Relaxed structures from a DFT study of these cases:
- HfCl4 adsorbed on a full inhibitor layer of diethyl sulfide (bound by Et2S → C4H9S* + ½ H2; 2.7 per nm²) on bare Cu(111)
- the reaction HfCl4 → HfCl3* + Cl* at a full inhibitor layer of diethyl sulfide (bound by Et2S → C4H9S* + ½ H2; 2.7 per nm²) on bare Cu(111)
- HfCl4 adsorbed on a full inhibitor layer of diethyl sulfide (bound by Et2S → C4H9S* + ½ H2; 2.7 per nm²), less one molecule per cell, on bare Cu(111)
- the reaction HfCl4 → HfCl3* + Cl* at a full inhibitor layer of diethyl sulfide (bound by Et2S → C4H9S* + ½ H2; 2.7 per nm²), less one molecule per cell, on bare Cu(111)

They can include metastable forms and reference structures, such as a clean host or a free molecule. Learned potentials proposed many of the starting structures, and made any amorphous part.

A slab (C16Cl4Cu108H36HfS4), relaxed in r2SCAN+rVV10 with the first 54 atoms held:
169
Lattice="13.0813 0 0 -6.5407 11.3288 0 0 0 27.5" pbc="T T F"
Cu 2.907 0 6
Cu 7.267 0 6
Cu 11.628 0 6
Cu 0.727 1.259 6
Cu 5.087 1.259 6
Cu 9.448 1.259 6
Cu -1.454 2.518 6
Cu 2.907 2.518 6
Cu 7.267 2.518 6
Cu 0.727 3.776 6
Cu 5.087 3.776 6
Cu 9.448 3.776 6
Cu -1.454 5.035 6
Cu 2.907 5.035 6
Cu 7.267 5.035 6
Cu -3.634 6.294 6
Cu 0.727 6.294 6
Cu 5.087 6.294 6
Cu -1.454 7.553 6
Cu 2.907 7.553 6
Cu 7.267 7.553 6
Cu -3.634 8.811 6
Cu 0.727 8.811 6
Cu 5.087 8.811 6
Cu -5.814 10.07 6
Cu -1.453 10.07 6
Cu 2.907 10.07 6
Cu 1.454 0 8.055
Cu 5.814 0 8.055
Cu 10.174 0 8.055
Cu -0.727 1.259 8.055
Cu 3.634 1.259 8.055
Cu 7.994 1.259 8.055
Cu 1.454 2.518 8.055
Cu 5.814 2.518 8.055
Cu 10.174 2.518 8.055
Cu -0.727 3.776 8.055
Cu 3.634 3.776 8.055
Cu 7.994 3.776 8.055
Cu -2.907 5.035 8.055
Cu 1.454 5.035 8.055
Cu 5.814 5.035 8.055
Cu -0.727 6.294 8.055
Cu 3.634 6.294 8.055
Cu 7.994 6.294 8.055
Cu -2.907 7.553 8.055
Cu 1.454 7.553 8.055
Cu 5.814 7.553 8.055
Cu -5.087 8.811 8.055
Cu -0.727 8.811 8.055
Cu 3.634 8.811 8.055
Cu -2.907 10.07 8.055
Cu 1.454 10.07 8.055
Cu 5.814 10.07 8.055
Cu 6.54 1.245 10.079
Cu 10.908 1.225 10.122
Cu 2.175 1.254 10.1
Cu -0.003 2.509 10.094
Cu 4.325 2.504 10.108
Cu 8.726 2.506 10.094
Cu 2.152 3.744 10.132
Cu 6.544 3.778 10.107
Cu 10.875 3.76 10.097
Cu -0.005 5.005 10.087
Cu 4.355 5.022 10.091
Cu 8.707 5.002 10.13
Cu -2.185 6.291 10.106
Cu 2.175 6.287 10.087
Cu 6.529 6.267 10.108
Cu -4.355 7.541 10.099
Cu -0.032 7.549 10.11
Cu 4.357 7.54 10.088
Cu -2.182 8.821 10.136
Cu 2.173 8.795 10.073
Cu 6.527 8.81 10.1
Cu -4.384 10.035 10.121
Cu -0.008 10.054 10.1
Cu 4.37 10.076 10.102
Cu -2.174 11.312 10.086
Cu 2.176 11.313 10.087
Cu 6.539 11.297 10.148
Cu 7.296 0.002 12.115
Cu 0.731 1.242 12.1
Cu 9.438 1.225 12.118
Cu 5.112 1.284 12.101
Cu 7.249 2.491 12.091
Cu 11.625 2.491 12.089
Cu 5.076 3.767 12.118
Cu -1.481 5.022 12.091
Cu 2.898 5.032 12.071
Cu 0.722 6.285 12.081
Cu 5.046 6.285 12.144
Cu 9.434 6.264 12.111
Cu 7.238 7.536 12.061
Cu 2.87 7.558 12.142
Cu 0.762 8.803 12.13
Cu 5.045 8.814 12.117
Cu 2.91 10.028 12.119
Cu -3.624 11.309 12.052
Cu 2.95 2.512 12.243
Cu 9.459 3.703 12.226
Cu 0.649 3.791 12.21
Cu 7.2 5.033 12.218
Cu -1.431 7.505 12.196
Cu -3.652 8.777 12.177
Cu -1.393 10.159 12.188
Cu 11.61 0.011 12.272
Cu 7.274 10.004 12.269
S -2.236 8.468 14.092
C 0.71 3.649 14.208
C 9.032 3.66 14.189
C -1.377 10.028 14.199
S 1.934 2.333 14.3
S 8.149 5.22 14.299
C 7.133 10.042 14.275
H 8.303 2.875 14.413
H 2.001 5.383 14.509
Cl 4.321 7.022 14.451
H -5.233 10.825 14.544
S 5.531 10.835 14.54
H -0.214 3.248 14.623
H -0.368 9.861 14.569
H -3.132 11.213 14.64
H 0.288 5.666 14.742
H 4.946 0.734 14.807
H 6.67 7.988 14.805
Hf 3.268 9.278 14.814
H 10.748 2.623 14.914
C 1.084 4.936 14.906
Cl 8.839 0.155 15.021
H -2.153 4.381 14.952
H -4.72 8.445 14.97
C -2.096 11.105 14.979
H 4.733 3.048 15.07
C 10.226 3.56 15.119
C 7.337 8.793 15.113
Cl 1.231 8.204 15.381
H -2.955 6.725 15.495
H -0.505 1.575 15.604
H 3.79 4.432 15.618
H 6.177 5.64 15.579
H -1.194 6.925 15.613
C -2.149 7.449 15.638
C 4.047 3.398 15.847
C 7.103 5.116 15.816
C 2.821 2.515 15.915
H 6.874 4.053 15.926
C 12.254 0.619 16.015
H 1.208 4.832 15.993
H -2.106 10.925 16.061
H 3.071 1.5 16.22
H 9.941 3.551 16.179
H 7.174 8.962 16.183
H 11.238 0.72 16.399
H 2.067 2.894 16.608
H -5.404 11.305 16.672
H 4.575 3.38 16.805
H 8.006 6.752 16.903
C -2.306 8.261 16.904
H -3.238 8.829 16.909
C 7.774 5.697 17.046
H -1.471 8.951 17.03
C 0.139 0.143 17.08
Cl 4.061 9.134 17.067
H 8.7 5.173 17.288
H 6.332 10.562 17.562
H 0.222 0.924 17.841
H -2.312 7.588 17.765
H 7.104 5.617 17.906

A slab (C16Cl4Cu108H36HfS4), relaxed in r2SCAN+rVV10 with the first 54 atoms held:
169
Lattice="13.0813 0 0 -6.5407 11.3288 0 0 0 27.5" pbc="T T F"
Cu 2.907 0 6
Cu 7.267 0 6
Cu 11.628 0 6
Cu 0.727 1.259 6
Cu 5.087 1.259 6
Cu 9.448 1.259 6
Cu -1.454 2.518 6
Cu 2.907 2.518 6
Cu 7.267 2.518 6
Cu 0.727 3.776 6
Cu 5.087 3.776 6
Cu 9.448 3.776 6
Cu -1.454 5.035 6
Cu 2.907 5.035 6
Cu 7.267 5.035 6
Cu -3.634 6.294 6
Cu 0.727 6.294 6
Cu 5.087 6.294 6
Cu -1.454 7.553 6
Cu 2.907 7.553 6
Cu 7.267 7.553 6
Cu -3.634 8.811 6
Cu 0.727 8.811 6
Cu 5.087 8.811 6
Cu -5.814 10.07 6
Cu -1.453 10.07 6
Cu 2.907 10.07 6
Cu 1.454 0 8.055
Cu 5.814 0 8.055
Cu 10.174 0 8.055
Cu -0.727 1.259 8.055
Cu 3.634 1.259 8.055
Cu 7.994 1.259 8.055
Cu 1.454 2.518 8.055
Cu 5.814 2.518 8.055
Cu 10.174 2.518 8.055
Cu -0.727 3.776 8.055
Cu 3.634 3.776 8.055
Cu 7.994 3.776 8.055
Cu -2.907 5.035 8.055
Cu 1.454 5.035 8.055
Cu 5.814 5.035 8.055
Cu -0.727 6.294 8.055
Cu 3.634 6.294 8.055
Cu 7.994 6.294 8.055
Cu -2.907 7.553 8.055
Cu 1.454 7.553 8.055
Cu 5.814 7.553 8.055
Cu -5.087 8.811 8.055
Cu -0.727 8.811 8.055
Cu 3.634 8.811 8.055
Cu -2.907 10.07 8.055
Cu 1.454 10.07 8.055
Cu 5.814 10.07 8.055
Cu 10.906 1.227 10.096
Cu 2.184 1.254 10.096
Cu 6.54 1.25 10.085
Cu -0.009 2.508 10.078
Cu 4.341 2.509 10.086
Cu 8.722 2.508 10.088
Cu 2.157 3.762 10.132
Cu 6.551 3.781 10.103
Cu 10.866 3.757 10.107
Cu -0.009 4.999 10.087
Cu 4.349 5.028 10.112
Cu 8.709 5.004 10.127
Cu -2.186 6.289 10.096
Cu 2.187 6.273 10.119
Cu 6.542 6.283 10.109
Cu -4.357 7.549 10.116
Cu -0.029 7.537 10.1
Cu 4.35 7.547 10.111
Cu 2.171 8.789 10.08
Cu 6.532 8.825 10.141
Cu -0.015 10.06 10.084
Cu 4.372 10.06 10.087
Cu -2.176 11.3 10.104
Cu 2.172 11.313 10.076
Cu 6.538 11.296 10.127
Cu -2.186 8.817 10.151
Cu -4.391 10.037 10.161
Cu 9.446 1.217 12.091
Cu 0.723 1.256 12.059
Cu 5.123 1.273 12.103
Cu 7.268 2.475 12.107
Cu 11.608 2.467 12.09
Cu 5.12 3.762 12.089
Cu -1.509 4.997 12.091
Cu 0.698 6.255 12.069
Cu 5.062 6.296 12.124
Cu 9.427 6.258 12.101
Cu 7.275 7.593 12.097
Cu 0.722 8.811 12.072
Cu 2.912 10.053 12.104
Cu -3.61 11.325 12.088
Cu 0.762 11.322 12.108
Cu 2.955 2.46 12.169
Cu 0.614 3.745 12.187
Cu 2.924 5.04 12.171
Cu 7.225 5.053 12.202
Cu -1.441 7.464 12.182
Cu 2.842 7.561 12.189
Cu -3.654 8.803 12.221
Cu 5.035 8.849 12.154
Cu -1.375 10.14 12.22
Cu 5.048 11.316 12.208
Cu 9.452 3.687 12.26
Cu -5.822 10.141 12.431
C 8.72 3.362 14.13
S 2.576 3.666 14.056
S -2.24 8.404 14.088
H 7.889 2.636 14.181
C 0.803 3.539 14.186
C -1.221 9.863 14.224
Cl 5.573 7.493 14.262
H 1.212 0.399 14.41
S 7.966 4.979 14.381
C -5.857 10.763 14.404
H 0.552 2.528 14.512
H -0.227 9.55 14.55
Cl 2.102 7.445 14.635
H 3.826 0.038 14.714
H 0.451 5.597 14.709
Hf 3.736 9.239 14.687
S 5.529 11.208 14.843
H 10.275 2.103 14.939
H -0.946 4.558 14.873
C 0.134 4.605 15.025
H 5.492 0.478 15.083
H -4.185 9.662 15.12
C -1.765 10.98 15.094
C 9.736 3.015 15.205
Cl 2.162 10.965 15.199
H 4.474 3.014 15.273
H 10.464 3.819 15.314
H 5.766 4.979 15.332
H -2.752 6.539 15.443
C -5.214 9.842 15.423
H 7.363 8.878 15.481
C 3.452 3.202 15.612
C 6.745 4.743 15.747
C -2.444 7.549 15.722
H 3.026 2.246 15.927
H 6.782 3.676 15.98
H -0.347 7.104 16.027
H 0.33 4.512 16.101
H -1.91 10.678 16.141
H 9.262 2.851 16.182
H -3.281 8.031 16.232
H 3.707 5.238 16.316
H -0.652 2.482 16.43
H -5.194 10.279 16.43
C -1.176 7.58 16.547
C 12.058 0.363 16.629
H 0.813 1.513 16.631
C 3.378 4.266 16.689
H 7.048 6.664 16.686
H 10.996 0.488 16.849
H -0.875 8.6 16.787
C -0.232 1.613 16.933
C 7.067 5.606 16.951
Cl 4.217 8.713 16.986
H 2.361 4.383 17.064
H 5.863 10.825 17.189
H 8.053 5.367 17.354
H 4.017 3.988 17.532
H -1.341 7.05 17.488
H 6.323 5.453 17.737
H -0.249 1.8 18.01

A slab (C16Cu108H36S4), relaxed in r2SCAN+rVV10 with the first 54 atoms held:
164
Lattice="13.0813 0 0 -6.5407 11.3288 0 0 0 25" pbc="T T F"
Cu 2.907 0 6
Cu 7.267 0 6
Cu 11.628 0 6
Cu 0.727 1.259 6
Cu 5.087 1.259 6
Cu 9.448 1.259 6
Cu -1.454 2.518 6
Cu 2.907 2.518 6
Cu 7.267 2.518 6
Cu 0.727 3.776 6
Cu 5.087 3.776 6
Cu 9.448 3.776 6
Cu -1.454 5.035 6
Cu 2.907 5.035 6
Cu 7.267 5.035 6
Cu -3.634 6.294 6
Cu 0.727 6.294 6
Cu 5.087 6.294 6
Cu -1.454 7.553 6
Cu 2.907 7.553 6
Cu 7.267 7.553 6
Cu -3.634 8.811 6
Cu 0.727 8.811 6
Cu 5.087 8.811 6
Cu -5.814 10.07 6
Cu -1.453 10.07 6
Cu 2.907 10.07 6
Cu 1.454 0 8.056
Cu 5.814 0 8.056
Cu 10.174 0 8.056
Cu -0.727 1.259 8.056
Cu 3.634 1.259 8.056
Cu 7.994 1.259 8.056
Cu 1.454 2.518 8.056
Cu 5.814 2.518 8.056
Cu 10.174 2.518 8.056
Cu -0.727 3.776 8.056
Cu 3.634 3.776 8.056
Cu 7.994 3.776 8.056
Cu -2.907 5.035 8.056
Cu 1.454 5.035 8.056
Cu 5.814 5.035 8.056
Cu -0.727 6.294 8.056
Cu 3.634 6.294 8.056
Cu 7.994 6.294 8.056
Cu -2.907 7.553 8.056
Cu 1.454 7.553 8.056
Cu 5.814 7.553 8.056
Cu -5.087 8.811 8.056
Cu -0.727 8.811 8.056
Cu 3.634 8.811 8.056
Cu -2.907 10.07 8.056
Cu 1.454 10.07 8.056
Cu 5.814 10.07 8.056
Cu 0.004 0.003 10.105
Cu 2.162 1.249 10.095
Cu 6.541 1.246 10.073
Cu 10.896 1.245 10.078
Cu 0.013 2.515 10.144
Cu 4.35 2.505 10.074
Cu 8.722 2.512 10.095
Cu 2.152 3.763 10.111
Cu 6.541 3.779 10.111
Cu 10.873 3.759 10.108
Cu -0.002 5 10.106
Cu 4.346 5.022 10.082
Cu 8.705 4.995 10.136
Cu -2.186 6.286 10.1
Cu 2.165 6.278 10.079
Cu 6.538 6.264 10.108
Cu -0.035 7.533 10.104
Cu 8.718 7.542 10.098
Cu 4.362 7.559 10.11
Cu 2.179 8.81 10.098
Cu 6.505 8.8 10.094
Cu -4.368 10.037 10.103
Cu 4.347 10.039 10.132
Cu -0.017 10.06 10.093
Cu -2.175 11.307 10.1
Cu 2.185 11.297 10.111
Cu -2.181 8.814 10.151
Cu 7.27 0.027 12.108
Cu 11.621 0.007 12.091
Cu 9.456 1.237 12.106
Cu 5.089 1.289 12.103
Cu 2.942 2.506 12.095
Cu 7.246 2.491 12.086
Cu 11.615 2.48 12.099
Cu 5.063 3.77 12.118
Cu -1.459 4.997 12.101
Cu 2.907 5.029 12.116
Cu 0.718 6.29 12.113
Cu 5.043 6.273 12.109
Cu 9.431 6.256 12.086
Cu 2.874 7.508 12.097
Cu 7.24 7.537 12.087
Cu 0.709 8.786 12.072
Cu 7.247 10.044 12.105
Cu -3.63 11.299 12.076
Cu 0.723 1.203 12.214
Cu 7.196 5.04 12.241
Cu -1.468 7.483 12.2
Cu -3.703 8.795 12.19
Cu 2.853 10.07 12.224
Cu -1.396 10.157 12.229
Cu 9.463 3.717 12.267
Cu 0.74 3.817 12.282
Cu 5.095 8.781 12.271
S -2.343 8.432 14.097
C 9.004 3.57 14.225
C 4.886 9.092 14.242
C -1.283 9.861 14.227
S 1.383 1.829 14.302
C 0.857 3.552 14.274
H 8.346 2.707 14.383
S 7.975 5.039 14.401
S 3.12 9.459 14.417
H -0.288 9.515 14.524
H 5.39 10.034 14.479
H -0.183 3.57 14.614
H 5.123 3.975 14.666
H 7.741 0.318 14.777
H 2.795 4.339 14.831
H -2.812 11.265 14.838
H -0.703 6.125 14.933
H 4.838 7.044 14.944
H 10.242 0.375 14.962
H 1.472 5.477 15.027
H 6.419 7.825 15.049
H -5.476 10.378 14.974
H 5.371 0.494 15.093
H 10.747 2.641 15.066
H 6.225 2.682 15.133
H -2.26 4.399 15.061
C 1.75 4.427 15.139
C -1.815 10.942 15.146
C 10.155 3.549 15.216
C 5.343 7.986 15.178
H 12.457 0.98 15.295
C 5.779 3.621 15.47
H -3.07 6.7 15.529
C 3.111 10.948 15.488
C 0.413 1.009 15.635
C -2.259 7.424 15.641
C 8.238 0.101 15.731
C 6.832 4.656 15.795
C -0.908 6.761 15.798
H -0.103 7.497 15.864
C -5.579 10.949 15.903
H 6.388 5.613 16.073
H 1.687 4.168 16.206
H 5.154 8.22 16.236
H -1.862 10.627 16.199
H 8.247 1.022 16.321
H 5.166 3.409 16.35
H 9.821 3.563 16.264
H 1.104 10.685 16.265
H 3.619 10.672 16.417
H -4.597 11 16.374
H 0.484 1.657 16.512
H -2.503 8.101 16.463
H 7.483 4.337 16.614
H 6.83 10.394 16.562
H -0.88 6.143 16.7

A slab (C16Cl4Cu108H36HfS4), relaxed in r2SCAN+rVV10 with the first 54 atoms held:
169
Lattice="13.0813 0 0 -6.5407 11.3288 0 0 0 27.5" pbc="T T F"
Cu 2.907 0 6
Cu 7.267 0 6
Cu 11.628 0 6
Cu 0.727 1.259 6
Cu 5.087 1.259 6
Cu 9.448 1.259 6
Cu -1.454 2.518 6
Cu 2.907 2.518 6
Cu 7.267 2.518 6
Cu 0.727 3.776 6
Cu 5.087 3.776 6
Cu 9.448 3.776 6
Cu -1.454 5.035 6
Cu 2.907 5.035 6
Cu 7.267 5.035 6
Cu -3.634 6.294 6
Cu 0.727 6.294 6
Cu 5.087 6.294 6
Cu -1.454 7.553 6
Cu 2.907 7.553 6
Cu 7.267 7.553 6
Cu -3.634 8.811 6
Cu 0.727 8.811 6
Cu 5.087 8.811 6
Cu -5.814 10.07 6
Cu -1.453 10.07 6
Cu 2.907 10.07 6
Cu 1.454 0 8.055
Cu 5.814 0 8.055
Cu 10.174 0 8.055
Cu -0.727 1.259 8.055
Cu 3.634 1.259 8.055
Cu 7.994 1.259 8.055
Cu 1.454 2.518 8.055
Cu 5.814 2.518 8.055
Cu 10.174 2.518 8.055
Cu -0.727 3.776 8.055
Cu 3.634 3.776 8.055
Cu 7.994 3.776 8.055
Cu -2.907 5.035 8.055
Cu 1.454 5.035 8.055
Cu 5.814 5.035 8.055
Cu -0.727 6.294 8.055
Cu 3.634 6.294 8.055
Cu 7.994 6.294 8.055
Cu -2.907 7.553 8.055
Cu 1.454 7.553 8.055
Cu 5.814 7.553 8.055
Cu -5.087 8.811 8.055
Cu -0.727 8.811 8.055
Cu 3.634 8.811 8.055
Cu -2.907 10.07 8.055
Cu 1.454 10.07 8.055
Cu 5.814 10.07 8.055
Cu 2.161 8.792 10.049
Cu 8.715 0.001 10.058
Cu 6.544 1.246 10.08
Cu 10.913 1.23 10.119
Cu 2.173 1.254 10.098
Cu 0.006 2.502 10.105
Cu 4.332 2.517 10.12
Cu 8.726 2.512 10.085
Cu 6.531 3.78 10.125
Cu 10.874 3.759 10.105
Cu -0.009 5.006 10.089
Cu 4.35 5.021 10.1
Cu 8.709 5.004 10.123
Cu -2.187 6.293 10.107
Cu 2.176 6.276 10.1
Cu 6.523 6.268 10.11
Cu 4.365 7.531 10.084
Cu 8.721 7.541 10.104
Cu -0.031 7.552 10.119
Cu -2.184 8.821 10.134
Cu 6.527 8.818 10.105
Cu -4.389 10.036 10.122
Cu -0.004 10.051 10.105
Cu 4.386 10.076 10.072
Cu -2.173 11.31 10.078
Cu 2.156 3.758 10.157
Cu 6.542 11.307 10.171
Cu 2.904 10.066 12.014
Cu -3.612 11.291 12.046
Cu 9.443 1.221 12.106
Cu 5.123 1.269 12.088
Cu 7.268 2.483 12.095
Cu 11.628 2.493 12.091
Cu -1.488 5.027 12.098
Cu 2.861 5.053 12.132
Cu 0.71 6.29 12.085
Cu 9.436 6.265 12.117
Cu 7.229 7.548 12.071
Cu 2.899 7.582 12.102
Cu 0.774 11.327 12.122
Cu 0.742 1.222 12.154
Cu 2.937 2.477 12.209
Cu 5.1 3.743 12.163
Cu 9.459 3.688 12.237
Cu 0.641 3.804 12.222
Cu 7.232 5.054 12.188
Cu 5.056 6.339 12.172
Cu -1.451 7.507 12.198
Cu -3.661 8.782 12.175
Cu 0.772 8.804 12.155
Cu 5.011 8.804 12.154
Cu -1.374 10.149 12.179
Cu 11.595 0.009 12.281
Cu 7.254 10.013 12.274
Cl 4.285 4.995 14.005
S -2.25 8.5 14.1
S 1.782 2.213 14.247
C 0.496 3.463 14.202
C 8.919 3.576 14.185
C -1.341 10.03 14.191
S 8.148 5.193 14.293
C 7.074 10.004 14.282
H 8.128 2.835 14.365
H -0.436 2.957 14.463
Hf 3.24 9.257 14.479
H 6.584 7.919 14.596
H -0.345 9.836 14.584
H -5.296 10.761 14.63
S 5.462 10.783 14.56
H -3.066 11.266 14.559
H 5.02 0.765 14.716
Cl 1.242 7.928 14.758
H -4.799 8.336 14.811
H 10.558 2.418 14.921
H 1.667 5.158 14.897
C -2.04 11.152 14.923
H -0.076 5.374 14.952
C 7.262 8.677 14.994
H -2.27 4.162 15.062
C 0.727 4.651 15.108
C 10.068 3.366 15.154
H -2.9 6.723 15.493
Cl 2.233 11.174 15.462
H 6.255 5.878 15.569
H -1.173 7.081 15.705
C -2.17 7.519 15.665
H 4.307 2.585 15.845
C 7.083 5.208 15.8
H -0.397 1.32 15.863
H 6.676 4.197 15.883
C 2.246 1.965 16.039
H -2.068 11.02 16.012
C 12.119 0.426 16.125
H 7.099 8.722 16.075
H 2.403 0.894 16.162
H 9.736 3.315 16.199
H 0.716 4.377 16.173
Cl 4.267 7.914 16.154
H 11.09 0.717 16.334
C 3.446 2.77 16.488
H 3.242 3.84 16.465
H 1.346 2.236 16.594
H -3.42 8.871 16.816
H 8.198 6.672 16.929
C -2.47 8.339 16.902
C 7.822 5.656 17.047
H -1.68 9.066 17.089
H -5.852 10.724 17.079
H 8.665 5.006 17.282
C 6.198 11.008 17.288
H 3.714 2.485 17.51
H 5.63 10.111 17.532
H -2.529 7.681 17.772
H 7.139 5.651 17.901
H 12.747 0.333 18.165

A slab (C16Cl4Cu108H36HfS4), relaxed in r2SCAN+rVV10 with the first 54 atoms held:
169
Lattice="13.0813 0 0 -6.5407 11.3288 0 0 0 27.5" pbc="T T F"
Cu 2.907 0 6
Cu 7.267 0 6
Cu 11.628 0 6
Cu 0.727 1.259 6
Cu 5.087 1.259 6
Cu 9.448 1.259 6
Cu -1.454 2.518 6
Cu 2.907 2.518 6
Cu 7.267 2.518 6
Cu 0.727 3.776 6
Cu 5.087 3.776 6
Cu 9.448 3.776 6
Cu -1.454 5.035 6
Cu 2.907 5.035 6
Cu 7.267 5.035 6
Cu -3.634 6.294 6
Cu 0.727 6.294 6
Cu 5.087 6.294 6
Cu -1.454 7.553 6
Cu 2.907 7.553 6
Cu 7.267 7.553 6
Cu -3.634 8.811 6
Cu 0.727 8.811 6
Cu 5.087 8.811 6
Cu -5.814 10.07 6
Cu -1.453 10.07 6
Cu 2.907 10.07 6
Cu 1.454 0 8.055
Cu 5.814 0 8.055
Cu 10.174 0 8.055
Cu -0.727 1.259 8.055
Cu 3.634 1.259 8.055
Cu 7.994 1.259 8.055
Cu 1.454 2.518 8.055
Cu 5.814 2.518 8.055
Cu 10.174 2.518 8.055
Cu -0.727 3.776 8.055
Cu 3.634 3.776 8.055
Cu 7.994 3.776 8.055
Cu -2.907 5.035 8.055
Cu 1.454 5.035 8.055
Cu 5.814 5.035 8.055
Cu -0.727 6.294 8.055
Cu 3.634 6.294 8.055
Cu 7.994 6.294 8.055
Cu -2.907 7.553 8.055
Cu 1.454 7.553 8.055
Cu 5.814 7.553 8.055
Cu -5.087 8.811 8.055
Cu -0.727 8.811 8.055
Cu 3.634 8.811 8.055
Cu -2.907 10.07 8.055
Cu 1.454 10.07 8.055
Cu 5.814 10.07 8.055
Cu 2.157 8.788 10.048
Cu 8.714 -0.001 10.06
Cu 6.542 1.239 10.079
Cu 10.911 1.232 10.117
Cu 2.171 1.256 10.102
Cu 0.008 2.505 10.107
Cu 4.334 2.513 10.119
Cu 8.728 2.512 10.089
Cu 6.53 3.775 10.116
Cu 10.881 3.761 10.098
Cu -0.008 5.009 10.085
Cu 4.351 5.018 10.102
Cu 8.712 5.003 10.125
Cu -2.191 6.294 10.113
Cu 2.18 6.275 10.104
Cu 6.522 6.264 10.108
Cu 4.363 7.531 10.088
Cu 8.72 7.537 10.106
Cu -0.031 7.553 10.123
Cu -2.186 8.819 10.135
Cu 6.524 8.817 10.105
Cu -4.391 10.033 10.122
Cu -0.008 10.048 10.115
Cu 4.383 10.076 10.075
Cu -2.176 11.308 10.078
Cu 2.162 3.761 10.156
Cu 6.542 11.31 10.17
Cu 2.897 10.058 12.013
Cu -3.623 11.291 12.042
Cu 9.439 1.22 12.111
Cu 5.121 1.263 12.09
Cu 7.264 2.476 12.087
Cu 11.635 2.492 12.089
Cu -1.475 5.032 12.092
Cu 2.872 5.059 12.143
Cu 0.719 6.297 12.087
Cu 9.432 6.263 12.134
Cu 7.222 7.543 12.068
Cu 2.894 7.583 12.117
Cu 0.772 11.324 12.129
Cu 0.741 1.228 12.163
Cu 2.936 2.478 12.206
Cu 5.097 3.732 12.16
Cu 9.485 3.684 12.229
Cu 0.655 3.814 12.209
Cu 7.227 5.028 12.173
Cu 5.055 6.336 12.168
Cu -1.444 7.512 12.203
Cu -3.674 8.779 12.174
Cu 0.77 8.803 12.177
Cu 5.006 8.802 12.151
Cu -1.39 10.151 12.188
Cu 11.59 0.014 12.268
Cu 7.242 10.015 12.273
Cl 4.356 4.987 14.016
S -2.29 8.493 14.088
C 0.533 3.528 14.193
C 9.08 3.659 14.202
S 8.195 5.212 14.231
C -1.458 10.065 14.202
S 1.778 2.242 14.264
C 7.02 9.998 14.277
H 8.363 2.862 14.421
H -0.41 3.054 14.466
Hf 3.134 9.283 14.487
S 5.403 10.773 14.545
H -3.263 11.197 14.536
H 6.531 7.914 14.578
H -0.464 9.924 14.623
H -5.36 10.759 14.636
H 4.77 0.791 14.706
H 1.744 5.218 14.843
H 8.23 8.328 14.799
H 0.007 5.468 14.906
Cl 1.105 8.066 14.901
C -2.236 11.149 14.912
H -2.114 4.402 14.962
C 7.21 8.668 14.984
H 10.732 2.655 15.109
C 0.796 4.731 15.072
C 10.233 3.624 15.182
Cl 2.23 11.28 15.422
H 6.23 3.433 15.478
H -3.044 6.774 15.504
H 6.424 5.969 15.635
H -1.302 7.036 15.719
C -2.272 7.53 15.671
H -0.384 1.3 15.81
C 7.257 5.293 15.833
H 4.254 2.517 15.993
H -2.272 11.022 16.001
C 12.087 0.441 16.086
C 2.163 1.996 16.075
H 0.79 4.482 16.142
Cl 4.196 7.901 16.104
H 7.043 8.703 16.065
H 2.29 0.923 16.217
H 9.905 3.748 16.224
H 11.071 0.784 16.278
C 6.775 3.931 16.282
H 3.21 3.852 16.457
H 1.248 2.298 16.588
C 3.362 2.778 16.559
H 7.596 3.284 16.591
H 7.919 5.762 16.566
H -3.46 8.942 16.81
C -2.528 8.381 16.895
H 6.094 4.047 17.128
H -1.71 9.082 17.06
H -5.939 10.697 17.085
C 6.117 11.019 17.271
H 5.516 10.142 17.513
H 3.55 2.551 17.613
H -2.597 7.74 17.778
H 12.67 0.352 18.141
